Relaxed structures: Nb2Ni

In Nb2Ni, one Nb atom in 16 was replaced by Zr or Mo. All runs used one cell of 24 atoms, in which the atoms and the lattice relaxed.

Nb2Ni (I4/mcm), relaxed in r2SCAN+rVV10:
{"group": "I4/mcm", "cell": {"a": 6.187, "c": 4.844}, "sites": [["Nb", "8h", 0.158, 0.342, 0], ["Ni", "4a", 0, 0, 0.25]]}

Nb2Ni (I4/mcm), relaxed in HSE06:
{"group": "I4/mcm", "cell": {"a": 6.177, "c": 4.85}, "sites": [["Nb", "8h", 0.1577, 0.3423, 0], ["Ni", "4a", 0, 0, 0.25]]}

Zr substituting for Nb in Nb2Ni (I4/mcm), 1 in 16, relaxed in r2SCAN:
{"group": "Imm2", "cell": {"a": 8.805, "b": 9.755, "c": 8.789}, "sites": [["Nb", "2a", 0, 0, 0.1631], ["Nb", "2b", 0, 0.5, 0.159], ["Nb", "2b", 0, 0.5, 0.8419], ["Nb", "4c", 0.157, 0.5, 0.4996], ["Nb", "4c", 0.1585, 0, 0.4988], ["Nb", "4d", 0, 0.2493, 0.3429], ["Nb", "4d", 0, 0.2535, 0.6556], ["Nb", "8e", 0.1587, 0.2522, 0.0012], ["Ni", "8e", 0.248, 0.3738, 0.2494], ["Ni", "8e", 0.2495, 0.3753, 0.75], ["Zr", "2a", 0, 0, 0.84]]}

Zr substituting for Nb in Nb2Ni (I4/mcm), 1 in 16, relaxed in PBEsol:
{"group": "Imm2", "cell": {"a": 8.744, "b": 9.667, "c": 8.734}, "sites": [["Nb", "2a", 0, 0, 0.163], ["Nb", "2b", 0, 0.5, 0.1585], ["Nb", "2b", 0, 0.5, 0.8419], ["Nb", "4c", 0.1567, 0.5, 0.4998], ["Nb", "4c", 0.1584, 0, 0.4988], ["Nb", "4d", 0, 0.2494, 0.3429], ["Nb", "4d", 0, 0.2532, 0.6552], ["Nb", "8e", 0.1585, 0.2522, 0.0011], ["Ni", "8e", 0.2481, 0.3739, 0.2496], ["Ni", "8e", 0.2494, 0.3752, 0.7499], ["Zr", "2a", 0, 0, 0.8406]]}

Zr substituting for Nb in Nb2Ni (I4/mcm), 1 in 16, relaxed in r2SCAN+rVV10:
{"group": "Imm2", "cell": {"a": 8.783, "b": 9.725, "c": 8.765}, "sites": [["Nb", "2a", 0, 0, 0.1628], ["Nb", "2b", 0, 0.5, 0.1591], ["Nb", "2b", 0, 0.5, 0.842], ["Nb", "4c", 0.157, 0.5, 0.4996], ["Nb", "4c", 0.1585, 0, 0.4988], ["Nb", "4d", 0, 0.2492, 0.3429], ["Nb", "4d", 0, 0.2534, 0.6556], ["Nb", "8e", 0.1586, 0.2522, 0.0012], ["Ni", "8e", 0.248, 0.3738, 0.2494], ["Ni", "8e", 0.2495, 0.3753, 0.7499], ["Zr", "2a", 0, 0, 0.8401]]}

Zr substituting for Nb in Nb2Ni (I4/mcm), 1 in 16, relaxed in HSE06:
{"group": "Imm2", "cell": {"a": 8.754, "b": 9.749, "c": 8.758}, "sites": [["Nb", "2a", 0, 0, 0.1626], ["Nb", "2b", 0, 0.5, 0.1597], ["Nb", "2b", 0, 0.5, 0.8427], ["Nb", "4c", 0.1568, 0.5, 0.4994], ["Nb", "4c", 0.1578, 0, 0.4981], ["Nb", "4d", 0, 0.2494, 0.3439], ["Nb", "4d", 0, 0.2545, 0.6546], ["Nb", "8e", 0.1584, 0.2527, 0.0017], ["Ni", "8e", 0.2485, 0.3738, 0.2493], ["Ni", "8e", 0.2495, 0.3754, 0.7501], ["Zr", "2a", 0, 0, 0.8387]]}

Mo substituting for Nb in Nb2Ni (I4/mcm), 1 in 16, relaxed in r2SCAN:
{"group": "Imm2", "cell": {"a": 8.753, "b": 9.694, "c": 8.751}, "sites": [["Mo", "2a", 0, 0, 0.8467], ["Nb", "2a", 0, 0, 0.1527], ["Nb", "2b", 0, 0.5, 0.1577], ["Nb", "2b", 0, 0.5, 0.841], ["Nb", "4c", 0.1578, 0.5, 0.5001], ["Nb", "4c", 0.158, 0, 0.5001], ["Nb", "4d", 0, 0.2461, 0.6607], ["Nb", "4d", 0, 0.2507, 0.3412], ["Nb", "8e", 0.1583, 0.2495, 0.9992], ["Ni", "8e", 0.2489, 0.1239, 0.7507], ["Ni", "8e", 0.2497, 0.1253, 0.2495]]}

Mo substituting for Nb in Nb2Ni (I4/mcm), 1 in 16, relaxed in PBEsol:
{"group": "Imm2", "cell": {"a": 8.691, "b": 9.618, "c": 8.697}, "sites": [["Mo", "2a", 0, 0, 0.8463], ["Nb", "2a", 0, 0, 0.1528], ["Nb", "2b", 0, 0.5, 0.1575], ["Nb", "2b", 0, 0.5, 0.8412], ["Nb", "4c", 0.1578, 0.5, 0.5], ["Nb", "4c", 0.1579, 0, 0.5003], ["Nb", "4d", 0, 0.2463, 0.6603], ["Nb", "4d", 0, 0.2509, 0.3416], ["Nb", "8e", 0.158, 0.2495, 0.9993], ["Ni", "8e", 0.2488, 0.124, 0.7507], ["Ni", "8e", 0.2496, 0.1252, 0.2495]]}

Mo substituting for Nb in Nb2Ni (I4/mcm), 1 in 16, relaxed in r2SCAN+rVV10:
{"group": "Imm2", "cell": {"a": 8.729, "b": 9.667, "c": 8.729}, "sites": [["Mo", "2a", 0, 0, 0.8465], ["Nb", "2a", 0, 0, 0.153], ["Nb", "2b", 0, 0.5, 0.1575], ["Nb", "2b", 0, 0.5, 0.8409], ["Nb", "4c", 0.1577, 0.5, 0.5001], ["Nb", "4c", 0.158, 0, 0.5001], ["Nb", "4d", 0, 0.2459, 0.6607], ["Nb", "4d", 0, 0.2508, 0.3413], ["Nb", "8e", 0.1582, 0.2494, 0.9992], ["Ni", "8e", 0.2489, 0.1239, 0.7507], ["Ni", "8e", 0.2497, 0.1253, 0.2495]]}

Mo substituting for Nb in Nb2Ni (I4/mcm), 1 in 16, relaxed in HSE06:
{"group": "Imm2", "cell": {"a": 8.715, "b": 9.681, "c": 8.71}, "sites": [["Mo", "2a", 0, 0, 0.8506], ["Nb", "2a", 0, 0, 0.1517], ["Nb", "2b", 0, 0.5, 0.1567], ["Nb", "2b", 0, 0.5, 0.841], ["Nb", "4c", 0.1567, 0.5, 0.5003], ["Nb", "4c", 0.1575, 0, 0.5], ["Nb", "4d", 0, 0.2446, 0.6612], ["Nb", "4d", 0, 0.2509, 0.3415], ["Nb", "8e", 0.1585, 0.2494, 0.9985], ["Ni", "8e", 0.2493, 0.1238, 0.7507], ["Ni", "8e", 0.2497, 0.1255, 0.2493]]}
